Relaxed structures from a DFT study of one CH4 molecule in organosilicate glass (SiCOH) with one methyl group to each Si (modelled as Si22C22O33H66)

They can include metastable forms, forms that only their symmetry keeps from distorting, and reference structures, such as a clean host or a free molecule. Many lattices were held, and may come from another functional. Learned potentials proposed many of the starting structures, and made any amorphous part.

A cell of the film (22 C, 66 H, 33 O and 22 Si atoms), relaxed in r2SCAN+rVV10:
143
Lattice="12.3945 -0.1529 0.0934 -0.1521 12.0076 0.1371 0.0972 0.1353 11.3159" pbc="T T T"
H 9.037 0.837 0.097
H 4.344 3.597 0.197
H 5.052 9.858 0.245
C 5.353 10.912 0.253
H 11.151 10.874 0.257
H 4.893 1.928 0.382
H 0.975 0.939 0.514
H 6.05 3.266 0.518
Si 7.185 11.083 0.483
H 7.498 1.519 0.635
O 0.288 7.26 0.569
Si 0.072 5.661 0.735
C 1.661 9.744 0.694
C 5.03 2.948 0.752
C 5.819 6.491 0.799
H 4.784 6.153 0.938
H 2.623 0.483 0.977
H 9.668 7 1.01
H 8.466 4.773 1.131
C 9.166 7.968 1.098
H 0.82 10.292 1.124
H 4.811 11.413 1.064
H 2.066 2.156 1.184
H 9.253 3.194 1.206
C 1.767 1.106 1.252
H 6.477 5.779 1.307
H 5.917 7.451 1.32
O 1.423 4.989 1.357
H 2.293 9.407 1.521
H 9.88 8.66 1.555
C 8.838 4.003 1.817
H 8.335 7.861 1.802
O 11.275 5.355 1.901
O 7.542 10.702 2.031
H 7.992 3.616 2.389
H 4.334 8.731 2.402
Si 4.665 3.078 2.552
H 9.027 1.405 2.761
O 3.247 3.828 2.806
Si 2.082 4.937 2.834
Si 1.144 0.727 2.947
Si 10.151 4.73 2.88
H 12.052 8.269 2.983
O -0.022 11.473 3.042
O 2.712 6.382 3.186
O 9.88 10.508 3.24
O 4.559 1.612 3.253
O 5.828 3.916 3.327
Si 8.355 11.068 3.384
O 0.333 2.011 3.496
C 4.211 8.786 3.488
C 8.511 0.873 3.565
H 7.493 1.273 3.642
H 3.437 9.531 3.705
O 9.594 5.932 3.815
O 10.831 3.62 3.854
O 0.964 4.539 3.931
H 5.16 9.142 3.903
O 2.358 0.354 3.977
C 11.927 8.664 3.998
Si 11.331 10.402 3.977
Si 3.765 7.143 4.172
Si 12.307 3.192 4.396
O 5.097 6.227 4.35
H 0.501 8.752 4.414
Si 3.699 1.075 4.542
H 9.044 1.116 4.49
H 11.222 8.007 4.517
O 7.615 10.297 4.616
Si 5.871 4.847 4.658
O 8.022 7.705 4.89
O 7.403 5.135 5.026
Si 8.624 6.209 5.085
H 4.959 11.103 5.087
O 3.229 2.351 5.448
O 11.196 11.028 5.489
O 3.069 7.306 5.633
Si 7.912 9.112 5.692
C 4.583 11.944 5.675
H 5.607 0.476 5.926
O 5.197 4.061 5.907
H 0.154 6.415 5.958
C 12.224 2.866 6.201
O 2.69 4.759 6.346
H 11.374 2.206 6.398
H 0.739 2.517 6.449
Si 3.748 3.53 6.441
O 9.355 9.38 6.404
H 5.647 8.656 6.484
H 4.02 11.549 6.526
H 8.845 0.377 6.674
C 9.489 6.036 6.699
H 12.095 3.782 6.783
H 9.888 5.023 6.819
Si 2.437 6.312 6.763
H 10.312 6.748 6.79
Si 10.373 10.58 6.822
C 0.642 6.661 6.908
C 6.569 9.039 6.935
H 0.463 7.722 7.115
C 9.556 -0.027 7.402
H 3.831 9.496 7.35
H 6.355 10.018 7.375
H 8.801 6.23 7.53
H 10.192 0.793 7.748
H 0.163 6.082 7.702
H 6.846 8.367 7.753
O 11.437 9.999 7.908
H 2.204 9.573 8.04
O 3.257 6.571 8.145
C 3.849 2.884 8.162
H 4.765 2.309 8.332
H 6.515 5.428 8.294
C 3.264 9.444 8.281
H 2.994 2.227 8.36
H 8.827 11.615 8.398
H 3.815 3.701 8.887
H 3.573 10.282 8.916
Si 3.55 7.834 9.134
C 6.464 5.242 9.373
H 5.626 4.565 9.548
Si 11.361 9.649 9.498
H 7.382 4.72 9.668
O 5.069 7.725 9.671
O 0.289 8.922 9.743
H 0.662 5.047 9.782
O 10.018 8.771 9.757
H 11.341 5.319 10.037
O 7.675 7.658 10.081
H 10.503 11.839 10.202
H 7.818 1.214 10.251
Si 6.283 6.83 10.306
H 12.268 11.769 10.336
O 2.531 7.682 10.397
C 12.185 4.831 10.537
C 11.343 11.205 10.498
H 5.128 11.485 10.616
H 11.941 3.771 10.67
Si 8.733 8.688 10.757
O 8.062 10.174 10.812
Si 1.229 8.451 10.992
C 8.048 0.917 11.28
H 2.345 10.576 11.401

A cell of the film with one added CH4 (23 C, 70 H, 33 O and 22 Si atoms), relaxed in r2SCAN+rVV10:
148
Lattice="11.8319 -0.1017 0.5703 -0.1065 12.2159 -0.0664 0.5727 -0.072 11.2829" pbc="T T T"
H 5.955 5.284 0.261
H 1.57 7.692 0.265
Si 1.649 0.939 0.417
H 2.518 6.212 0.513
O 5.101 1.828 0.648
H 8.234 3.978 0.758
O 1.28 11.61 0.791
H 11.124 1.416 0.935
H 4.658 6.291 0.912
O 11.478 5.096 0.96
C 1.836 6.921 0.992
C 5.33 5.459 1.143
Si 7.251 11.227 1.107
H 4.721 4.567 1.325
O 7.148 9.618 1.306
H 9.695 11.421 1.336
Si 0.356 6.025 1.609
Si 8.124 8.353 1.591
H 8.986 0.752 1.719
O 2.051 1.814 1.731
H 3.299 9.536 1.713
H 2.374 7.389 1.82
O 0.035 9.508 1.762
O 5.953 11.915 1.841
C 8.822 11.887 1.802
Si 5.57 1.238 2.079
Si 1.137 10.656 2.104
O 7.266 7.184 2.269
O 6.79 2.112 2.645
H 9.817 3.085 2.571
Si 6.357 5.886 2.603
O 9.294 8.838 2.598
C 2.792 9.995 2.568
O 0.809 4.955 2.747
O 11.1 6.933 2.841
H 3.433 10.812 2.923
H 8.877 11.688 2.877
O 7.357 4.682 3.019
O 4.29 1.306 3.083
Si 2.823 2.006 3.131
Si 10.781 8.496 3.152
O 0.513 11.523 3.343
O 2.977 3.586 3.448
H 2.732 9.259 3.377
C 9.4 2.862 3.559
Si 7.578 3.18 3.609
H 6.15 9.905 3.717
H 9.653 1.827 3.81
Si 1.908 4.74 3.918
O 5.44 6.221 3.9
O 2.784 6.101 4.12
O 1.962 1.365 4.333
H 9.91 3.522 4.272
H 7.102 8.622 4.469
C 6.531 9.532 4.673
Si 1.044 0.09 4.766
Si 4.181 6.491 4.877
C 10.835 8.844 4.956
H 7.217 10.283 5.081
H 5.757 3.155 5.244
H 0.327 3.43 5.238
O 4.119 8.083 5.197
H 10.293 9.77 5.179
C 6.842 3.023 5.302
H 11.861 8.964 5.31
C 1.019 4.249 5.455
H 10.377 8.033 5.527
H 10.728 1.186 5.67
H 7.03 2.027 5.721
O 1.829 11.351 5.662
H 4.189 1.328 5.791
H 0.438 5.09 5.85
Si 5.131 9.208 5.813
H 1.48 7.387 5.896
H 7.239 3.766 6
O 4.315 10.577 6.053
H 1.703 3.906 6.237
H 8.257 7.604 6.246
C 11.39 0.547 6.261
H 4.248 4.437 6.255
H 9.102 6.051 6.347
C 4.33 5.514 6.437
H 7.336 6.112 6.405
H 10.705 11.902 6.546
C 8.247 6.622 6.728
H 1.026 8.883 6.728
Si 3.119 11.491 6.675
C 3.852 1.016 6.783
C 1.118 7.802 6.837
H 5.283 5.693 6.943
H 11.703 1.116 7.144
H 3.086 1.723 7.125
H 3.532 5.798 7.13
H 7.166 11.675 7.076
O 5.671 8.645 7.239
H 9.719 3.456 7.297
H 4.705 1.077 7.466
H 1.827 7.575 7.636
H 11.974 7.28 7.657
H 8.418 10.661 7.817
H 8.327 2.572 7.944
H 8.603 0.209 8.039
C 7.818 11.569 7.951
H 1.589 5.243 8.146
C 9.325 2.952 8.187
H 2.262 9.85 8.309
C 2.621 10.882 8.347
H 9.972 2.094 8.395
Si 8.347 6.807 8.56
H 4.425 3.117 8.654
H 1.812 11.498 8.756
O 9.743 7.571 8.914
Si 5.803 8.567 8.852
H 3.455 10.935 9.054
C 1.709 5.059 9.217
O 7.136 7.699 9.164
H 1.941 3.997 9.348
O 8.302 5.359 9.303
H 3.412 8.147 9.347
H 11.604 9.9 9.287
H 5.949 3.555 9.44
H 4.401 6.67 9.444
O 5.952 10.062 9.472
Si 6.799 11.448 9.479
O 5.851 0.468 9.616
C 4.939 3.17 9.617
H 2.563 5.641 9.569
Si 9.268 4.08 9.653
C 4.379 7.744 9.656
O 10.783 4.62 9.929
H 4.417 3.904 10.241
C 11.03 9.756 10.209
H 10.179 10.446 10.187
Si 10.461 8.013 10.311
Si 4.981 1.54 10.472
H 12.256 0.906 10.596
O 11.733 7.026 10.559
O 3.482 0.936 10.67
H 0.795 2.61 10.707
Si 11.984 5.413 10.654
H 4.461 7.872 10.739
O 7.752 11.494 10.797
C 0.695 1.547 10.94
H 7.636 2.932 11.146
H 11.677 10.019 11.053
C 8.683 3.241 11.18
H 9.289 2.344 11.36
O 9.369 7.763 11.498

A cell of the film with one added CH4 (23 C, 70 H, 33 O and 22 Si atoms), relaxed in r2SCAN+rVV10:
148
Lattice="11.8319 -0.1017 0.5703 -0.1065 12.2159 -0.0664 0.5727 -0.072 11.2829" pbc="T T T"
H 1.699 7.808 0.374
Si 1.766 0.965 0.467
H 2.678 6.339 0.554
O 5.199 2.025 0.733
O 1.167 11.65 0.68
H 11.336 1.743 0.817
H 4.758 6.483 0.834
O 11.726 5.136 0.949
C 5.433 5.644 1.024
H 4.84 4.728 1.112
C 1.99 7.016 1.07
Si 7.407 11.353 1.166
O 7.268 9.761 1.435
H 9.843 11.483 1.465
Si 0.522 6.066 1.633
H 3.298 9.74 1.642
H 9.184 0.858 1.699
Si 8.152 8.442 1.735
O 0.05 9.521 1.744
O 6.089 12.063 1.824
O 2.17 1.672 1.879
H 2.529 7.464 1.908
C 8.973 12.012 1.867
Si 1.083 10.742 2.03
Si 5.722 1.38 2.122
H 9.977 3.201 2.182
O 7.185 7.374 2.431
Si 6.424 5.948 2.539
C 2.775 10.174 2.501
O 6.97 2.216 2.679
O 7.545 4.795 2.727
O 0.946 4.973 2.758
O 11.197 6.925 2.823
O 9.347 8.827 2.757
H 3.38 11.022 2.847
H 8.993 11.9 2.956
O 4.482 1.378 3.171
C 9.67 3.067 3.226
Si 10.871 8.474 3.189
O 0.423 11.659 3.212
Si 2.956 1.915 3.266
H 2.764 9.433 3.308
Si 7.859 3.364 3.44
H 9.991 2.074 3.556
O 2.985 3.496 3.6
H 10.223 3.815 3.807
O 5.515 5.976 3.886
H 5.708 10.535 3.932
Si 1.972 4.718 3.984
O 2.884 6.05 4.204
O 2.195 1.134 4.461
H 7.012 9.501 4.529
Si 1.03 0.017 4.714
H 0.307 8.899 4.685
C 6.194 10.162 4.839
Si 4.324 6.41 4.888
C 11.079 8.741 4.993
O 4.332 8.021 5.091
C 7.334 3.373 5.21
H 0.303 3.503 5.295
H 6.253 3.522 5.282
H 10.61 9.675 5.319
H 6.628 11.017 5.368
C 1.011 4.311 5.497
O 1.542 10.995 5.479
H 5.326 0.966 5.613
H 10.958 1.455 5.647
H 10.636 7.918 5.561
H 7.569 2.412 5.681
H 7.828 4.163 5.781
H 0.439 5.183 5.836
Si 5.015 9.253 5.911
C 11.448 0.647 6.199
H 1.659 3.989 6.318
H 8.384 7.848 6.338
H 1.832 7.988 6.311
H 10.693 -0.114 6.417
H 4.398 4.44 6.37
H 9.186 6.268 6.366
H 7.42 6.375 6.359
H 4.014 1.755 6.501
C 4.477 5.525 6.501
O 3.845 10.225 6.474
C 4.971 1.236 6.609
C 8.33 6.836 6.751
Si 2.253 10.362 6.804
H 5.426 5.732 7.004
H 5.691 1.891 7.1
C 1.538 8.675 7.114
H 7.716 0.049 7.242
H 4.83 0.335 7.204
H 11.794 1.055 7.154
H 10.162 4.077 7.177
H 3.672 5.837 7.175
O 5.784 8.632 7.204
H 0.444 8.686 7.155
H 8.957 2.817 7.469
C 9.806 3.347 7.91
H 8.803 11.153 7.871
H 2.643 0.274 8.062
H 10.61 2.622 8.068
H 1.47 5.715 8.06
H 1.899 8.261 8.062
C 8.172 12.024 8.083
C 2.035 11.541 8.213
H 8.937 0.651 8.377
H 0.974 11.752 8.385
Si 8.359 6.883 8.595
H 4.263 3.021 8.741
Si 5.915 8.732 8.822
H 1.776 4.191 8.912
C 1.627 5.267 9.046
O 9.739 7.625 9.049
O 8.309 5.382 9.229
O 7.105 7.703 9.223
O 6.283 10.25 9.249
H 2.449 11.161 9.152
H 4.058 7.245 9.429
H 11.523 9.966 9.421
H 5.735 3.709 9.452
Si 9.354 4.148 9.513
H 2.548 5.685 9.463
H 3.562 8.951 9.524
Si 7.051 11.651 9.494
O 6.053 0.612 9.739
C 4.8 3.186 9.68
C 4.383 8.252 9.709
H 0.79 1.462 9.934
O 10.71 4.751 10.173
H 7.774 2.416 10.259
H 4.194 3.856 10.302
H 10.115 10.518 10.336
C 10.966 9.83 10.352
Si 10.433 8.078 10.453
Si 5.086 1.605 10.577
C 8.618 2.953 10.7
Si 12.013 5.528 10.696
O 11.742 7.138 10.695
O 3.679 0.828 10.831
H 4.578 8.252 10.786
O 7.95 11.551 10.845
C 0.996 1.844 10.939
H 1.257 2.903 10.873
H 9.368 2.204 10.983
H 11.631 10.101 11.177
H 6.663 5.474 11.434
H 8.268 3.446 11.611
O 9.355 7.791 11.645

A cell of the film with one added CH4 (23 C, 70 H, 33 O and 22 Si atoms), relaxed in r2SCAN+rVV10:
148
Lattice="11.8319 -0.1017 0.5703 -0.1065 12.2159 -0.0664 0.5727 -0.072 11.2829" pbc="T T T"
H 1.62 7.74 0.22
H 2.638 6.287 0.326
H 8.888 2.771 0.433
H 6.006 5.253 0.353
H 9.392 0.388 0.482
Si 1.723 0.904 0.495
O 5.253 1.814 0.683
H 11.359 1.852 0.845
O 11.624 5.069 0.757
H 4.784 6.43 0.831
H 8.358 4.392 0.895
C 1.94 6.925 0.875
O 1.138 11.63 0.875
Si 7.378 11.232 1.076
C 5.342 5.551 1.169
C 8.992 12.099 1.341
H 4.629 4.741 1.357
Si 0.494 5.945 1.442
O 7.406 9.679 1.535
H 9.795 11.405 1.609
H 2.476 7.349 1.729
H 3.304 9.643 1.698
O 2.135 1.753 1.821
Si 8.277 8.338 1.773
O 0.098 9.442 1.877
O 6.149 11.95 1.893
Si 5.707 1.25 2.131
H 9.028 0.635 2.196
Si 1.119 10.665 2.19
O 7.333 7.175 2.336
O 0.965 4.815 2.514
C 2.824 10.086 2.578
O 6.883 2.166 2.723
H 9.779 3.444 2.664
Si 6.288 5.99 2.683
O 11.225 6.8 2.726
O 9.414 8.678 2.877
H 3.455 10.921 2.907
O 4.415 1.284 3.121
Si 2.931 1.943 3.208
O 7.118 4.745 3.294
Si 10.95 8.31 3.259
H 2.819 9.342 3.382
O 3.038 3.526 3.538
H 5.52 9.526 3.455
O 0.498 11.499 3.455
C 9.405 3.146 3.649
Si 7.558 3.249 3.751
Si 1.898 4.673 3.832
O 5.296 6.533 3.846
H 8.365 10.931 3.788
H 9.774 2.136 3.861
O 2.692 6.072 4.096
H 9.942 11.64 4.183
O 2.111 1.249 4.407
H 9.852 3.829 4.381
H 6.915 8.981 4.391
C 6.028 9.619 4.418
H 6.353 10.658 4.514
C 8.937 11.447 4.553
H 0.483 8.379 4.719
Si 1.054 0.092 4.859
H 8.553 0.171 4.882
Si 4.057 6.499 4.885
C 11.247 8.405 5.072
C 0.858 4.232 5.285
H 5.839 2.755 5.438
O 3.849 8.018 5.431
H 8.985 10.811 5.438
C 6.927 2.873 5.452
H 10.938 9.367 5.489
H 12.018 3.304 5.613
H 0.246 5.089 5.592
H 10.704 7.615 5.598
H 10.821 1.371 5.691
H 7.351 1.936 5.831
Si 4.937 9.184 5.818
O 1.696 11.305 5.821
H 4.388 4.297 5.948
H 4.014 1.251 6.089
H 1.471 3.928 6.139
H 7.174 3.662 6.17
C 11.453 0.732 6.313
C 4.361 5.337 6.286
H 8.381 7.587 6.266
O 4.14 10.49 6.318
H 7.372 6.154 6.417
H 9.133 5.992 6.468
H 10.819 -0.057 6.73
H 5.31 5.552 6.789
C 8.292 6.624 6.778
Si 2.929 11.399 6.903
H 3.568 5.428 7.034
H 7.161 11.48 7.041
C 3.67 0.918 7.072
H 11.827 1.336 7.147
O 5.835 8.636 7.066
H 2.909 1.625 7.424
H 9.497 3.192 7.49
H 4.522 0.953 7.757
H 1.608 5.675 7.944
H 8.388 10.501 7.856
C 7.784 11.413 7.939
H 8.567 0.055 8.015
H 8.12 2.467 8.339
H 1.93 9.729 8.41
C 9.147 2.829 8.464
C 2.364 10.728 8.526
Si 8.303 6.835 8.611
H 9.775 1.976 8.745
H 1.755 4.094 8.727
H 3.352 7.887 8.651
Si 5.74 8.535 8.689
H 4.338 3.037 8.775
C 1.682 5.171 8.913
O 9.661 7.624 9.029
H 1.599 11.368 8.977
H 4.415 6.568 9.179
C 4.238 7.646 9.244
O 7.053 7.71 9.166
H 3.198 10.666 9.232
O 8.246 5.384 9.349
O 5.752 10.028 9.342
H 11.456 9.981 9.254
H 2.604 5.5 9.394
Si 6.724 11.329 9.438
O 5.924 0.459 9.628
H 5.807 3.593 9.593
C 4.838 3.104 9.744
Si 9.239 4.146 9.762
O 10.775 4.702 9.804
H 0.585 1.108 10.035
C 10.968 9.819 10.22
H 4.024 7.892 10.286
H 10.077 10.455 10.251
H 4.244 3.759 10.392
Si 10.476 8.059 10.369
H 1.288 2.669 10.52
Si 12.024 5.468 10.481
O 11.779 7.084 10.483
Si 5.051 1.466 10.557
O 3.63 0.723 10.85
O 7.637 11.211 10.769
C 0.944 1.697 10.886
H 11.656 10.134 11.011
C 8.799 3.526 11.435
H 7.771 3.163 11.506
O 9.529 7.786 11.669

A cell of the film with one added CH4 (23 C, 70 H, 33 O and 22 Si atoms), relaxed in r2SCAN+rVV10:
148
Lattice="11.8319 -0.1017 0.5703 -0.1065 12.2159 -0.0664 0.5727 -0.072 11.2829" pbc="T T T"
C 0.005 1.573 -0.005
H 1.633 7.611 0.173
H 2.573 6.12 0.412
Si 1.636 0.932 0.534
O 5.018 1.833 0.764
H 8.278 4.092 0.787
O 1.404 11.565 0.825
O 11.518 5.032 0.851
H 4.789 6.53 0.858
C 1.893 6.831 0.893
C 5.413 5.663 1.093
H 4.758 4.792 1.215
Si 7.252 11.253 1.188
H 11.179 1.45 1.44
H 3.47 9.386 1.412
O 7.228 9.648 1.437
H 9.688 11.518 1.404
Si 0.406 5.948 1.503
H 2.432 7.286 1.726
Si 8.226 8.392 1.68
H 8.945 0.837 1.763
O 0.209 9.416 1.763
O 2.075 1.769 1.857
O 5.936 11.92 1.913
C 8.803 11.973 1.86
Si 1.369 10.518 2.071
Si 5.535 1.236 2.177
C 3.047 9.812 2.327
O 7.407 7.213 2.391
H 9.755 3.147 2.562
O 0.863 4.875 2.636
Si 6.375 5.983 2.624
O 9.444 8.867 2.642
O 6.764 2.118 2.71
O 11.151 6.862 2.729
H 3.719 10.616 2.651
H 8.856 11.787 2.938
O 7.249 4.701 3.068
Si 10.931 8.421 3.138
H 3.051 9.047 3.111
O 4.285 1.277 3.225
Si 2.814 1.977 3.268
O 0.902 11.3 3.414
C 9.37 2.975 3.573
O 2.964 3.558 3.577
H 5.925 9.82 3.635
Si 7.538 3.213 3.655
H 9.684 1.98 3.899
Si 1.879 4.748 3.894
O 5.4 6.366 3.864
O 2.754 6.114 4.074
H 9.858 3.712 4.224
O 1.906 1.354 4.449
H 7.018 8.727 4.489
C 6.351 9.585 4.614
H 0.302 8.642 4.707
Si 1.031 0.017 4.799
H 10.464 0.18 4.941
Si 4.138 6.491 4.864
H 6.952 10.444 4.935
C 11.088 8.626 4.96
H 5.765 3.06 5.341
O 4.024 8.044 5.319
H 10.718 9.602 5.29
C 6.858 3.022 5.365
C 0.884 4.399 5.403
H 10.515 7.855 5.483
H 0.281 5.274 5.673
C 11.112 0.307 5.815
H 4.335 1.144 5.806
H 7.143 2.052 5.789
H 12.036 3.458 5.794
Si 5.025 9.23 5.829
H 7.212 3.803 6.045
O 1.666 11.49 5.961
H 4.215 4.351 6.113
O 4.127 10.541 6.067
H 10.979 1.323 6.194
H 1.513 4.141 6.258
H 8.315 7.658 6.256
C 4.323 5.414 6.353
H 9.078 6.062 6.367
H 7.317 6.216 6.411
H 10.651 11.837 6.525
C 8.252 6.678 6.74
C 3.988 0.97 6.83
H 5.295 5.548 6.836
Si 3.067 11.522 6.82
H 1.059 1.993 7.002
H 3.345 1.802 7.121
H 3.556 5.67 7.091
O 5.707 8.762 7.23
H 7.077 11.675 7.159
H 9.543 3.427 7.301
H 4.869 0.966 7.481
H 8.35 10.688 7.894
C 0.751 1.783 8.025
H 8.145 2.625 8.035
H 1.59 5.493 8.046
C 7.735 11.586 8.031
H 8.505 0.237 8.111
C 9.174 2.955 8.219
H 9.786 2.068 8.406
H 2.231 9.851 8.387
C 2.649 10.859 8.494
H 12.013 0.75 8.616
Si 8.34 6.863 8.573
H 1.633 1.675 8.658
H 4.504 3.115 8.7
Si 5.78 8.595 8.84
O 9.724 7.638 8.944
H 11.969 2.502 8.964
H 1.892 11.476 8.986
H 1.935 4.09 9.07
C 1.704 5.159 9.082
H 3.384 8.016 9.081
O 7.116 7.74 9.167
H 3.515 10.809 9.159
O 8.293 5.415 9.318
H 4.46 6.625 9.344
H 11.609 9.953 9.324
H 2.553 5.691 9.513
C 4.335 7.699 9.517
H 5.986 3.567 9.557
O 5.893 10.054 9.553
Si 6.737 11.443 9.572
C 4.967 3.189 9.689
Si 9.236 4.118 9.657
O 5.783 0.453 9.752
O 10.779 4.624 9.842
H 4.413 3.938 10.265
Si 10.465 8.049 10.336
C 11.052 9.789 10.252
H 10.201 10.48 10.26
O 11.72 7.031 10.541
Si 4.933 1.571 10.566
Si 11.985 5.419 10.565
H 4.279 7.857 10.595
O 3.392 1.056 10.712
H 0.635 2.54 10.943
O 7.72 11.47 10.87
H 11.949 0.794 11.064
H 11.713 10.032 11.091
H 7.655 3.016 11.244
C 8.701 3.329 11.233
H 9.319 2.443 11.42
H 6.645 5.415 11.52
O 9.4 7.81 11.55

A cell of the film with one added CH4 (23 C, 70 H, 33 O and 22 Si atoms), relaxed in r2SCAN+rVV10:
148
Lattice="11.8319 -0.1017 0.5703 -0.1065 12.2159 -0.0664 0.5727 -0.072 11.2829" pbc="T T T"
H 1.521 7.532 0.102
H 2.522 6.077 0.254
Si 1.823 0.823 0.455
O 8.873 7.758 0.493
H 11.388 1.601 0.784
O 5.314 1.67 0.752
H 8.278 4.404 0.772
O 11.477 4.927 0.79
C 1.843 6.746 0.788
O 1.278 11.54 0.843
H 4.854 7.297 0.914
H 4.52 5.555 0.985
C 5.308 6.31 1.048
H 3.446 9.4 1.177
H 9.824 11.54 1.249
Si 0.395 5.831 1.434
Si 7.392 11.164 1.352
H 2.406 7.206 1.604
O 7.349 9.574 1.661
O 2.206 1.701 1.774
O 0.269 9.31 1.798
H 9.076 0.78 1.873
Si 8.318 8.306 1.914
C 9 11.903 1.872
C 3.106 9.792 2.141
Si 1.393 10.458 2.057
O 6.126 11.861 2.123
Si 5.721 1.184 2.238
H 3.801 10.587 2.436
H 9.661 3.449 2.622
O 0.879 4.759 2.556
Si 6.196 6.164 2.649
O 11.171 6.75 2.701
O 7.487 7.155 2.668
O 6.929 2.077 2.804
O 6.736 4.66 2.82
O 9.54 8.781 2.869
H 3.182 8.997 2.892
H 9.228 11.63 2.906
O 4.415 1.299 3.197
Si 2.924 1.936 3.198
Si 11.053 8.288 3.22
O 3.004 3.523 3.515
H 5.604 9.274 3.515
O 1.015 11.166 3.465
Si 7.388 3.415 3.631
C 9.234 3.542 3.626
Si 1.856 4.648 3.847
O 5.262 6.508 3.934
H 9.543 4.519 4.017
O 2.645 6.058 4.095
H 9.684 2.773 4.262
H 8.002 0.67 4.395
O 2.056 1.259 4.374
C 6.034 9.499 4.492
H 6.386 10.53 4.452
H 10.753 0.901 4.607
H 6.894 8.837 4.634
Si 1.059 0.022 4.74
H 0.626 8.353 4.66
Si 3.981 6.514 4.927
C 11.387 8.378 5.029
H 5.628 3.087 5.298
C 6.686 3.365 5.341
C 0.842 4.186 5.313
H 8.172 11.441 5.323
C 7.877 0.238 5.386
O 3.771 8.043 5.447
C 11.166 0.494 5.535
H 11.083 9.337 5.459
H 6.814 0.218 5.637
H 11.982 3.279 5.618
H 10.849 7.586 5.556
H 0.247 5.041 5.652
H 6.76 4.345 5.82
Si 4.797 9.27 5.819
H 10.427 11.87 5.77
H 7.195 2.642 5.98
O 3.911 10.607 6.006
H 8.415 0.836 6.121
O 1.461 11.579 6.061
H 3.896 1.412 6.167
H 1.456 3.84 6.15
H 4.178 4.369 6.172
H 7.362 6.524 6.249
H 11.09 1.256 6.317
H 9.092 6.157 6.326
H 8.532 7.84 6.316
C 4.201 5.436 6.407
C 8.313 6.835 6.694
H 5.141 5.646 6.929
Si 2.871 11.494 6.898
C 3.709 0.967 7.149
H 3.391 5.641 7.112
O 5.562 8.931 7.22
H 7.527 10.909 7.334
H 9.354 3.097 7.401
H 4.662 0.905 7.682
H 3.04 1.632 7.708
H 1.458 5.524 7.969
H 8.719 11.935 8.157
H 8.053 2.299 8.308
C 8.061 11.071 8.272
C 9.059 2.726 8.39
H 2.107 9.667 8.36
Si 8.233 6.841 8.537
H 8.688 10.188 8.452
C 2.502 10.677 8.511
H 3.344 7.697 8.59
H 9.747 1.919 8.668
H 4.547 2.993 8.812
H 1.718 3.99 8.802
Si 5.633 8.583 8.806
C 1.582 5.065 8.955
O 6.892 7.592 9.046
O 8.205 5.333 9.143
O 9.517 7.645 9.127
H 1.746 11.244 9.064
H 3.388 10.62 9.15
H 2.491 5.469 9.403
C 4.102 7.745 9.376
H 11.499 9.857 9.422
O 6.091 0.383 9.671
H 5.957 3.559 9.717
Si 9.122 4.075 9.658
H 4.342 6.723 9.684
O 5.879 9.953 9.664
Si 6.887 11.238 9.671
C 4.998 3.039 9.806
O 10.678 4.565 9.784
H 0.727 1.017 9.944
H 3.663 8.261 10.231
H 4.351 3.659 10.441
C 10.995 9.697 10.381
H 10.167 10.41 10.441
Si 11.903 5.326 10.508
O 11.642 6.938 10.512
Si 10.382 7.968 10.466
Si 5.18 1.379 10.584
H 1.282 2.585 10.57
O 3.73 0.666 10.804
C 1.01 1.563 10.849
O 7.754 11.297 11.041
H 11.71 9.915 11.182
C 8.585 3.55 11.335
H 7.515 3.361 11.437
H 6.576 6.073 11.499
H 9.112 2.635 11.632
